Relaxed structures: ZnTe/MgS on Zn0.03Cd0.97S(001)

Each layer is strained to the substrate's lattice, and an alloy is one quasirandom cell.

Bulk MgS, strained in its (001) plane (MgS), relaxed in r2SCAN+rVV10:
{"group": "Imm2", "cell": {"a": 4.135, "b": 4.135, "c": 5.331}, "sites": [["Mg", "2b", 0, 0.5, 0.1249], ["S", "2a", 0, 0, 0.8751]]}

A superlattice of the two layers (6 Mg, 6 S, 6 Te and 6 Zn atoms), relaxed in r2SCAN:
24
Lattice="4.1352 0 0 0 4.1352 0 0 0 35.1132" pbc="T T T"
Zn 0 0 0.775
Te 2.068 0 2.362
Zn 2.068 2.068 3.947
Te 0 2.068 5.536
Zn 0 0 7.126
Te 2.068 0 8.715
Zn 2.068 2.068 10.305
Te 0 2.068 11.892
Zn 0 0 13.482
Te 2.068 0 15.068
Zn 2.068 2.068 16.656
Te 0 2.068 18.238
Mg 0 0 20.017
S 2.068 0 21.358
Mg 2.068 2.068 22.692
S 0 2.068 24.019
Mg 0 0 25.35
S 2.068 0 26.678
Mg 2.068 2.068 28.01
S 0 2.068 29.339
Mg 0 0 30.672
S 2.068 0 32.001
Mg 2.068 2.068 33.332
S 0 2.068 34.659
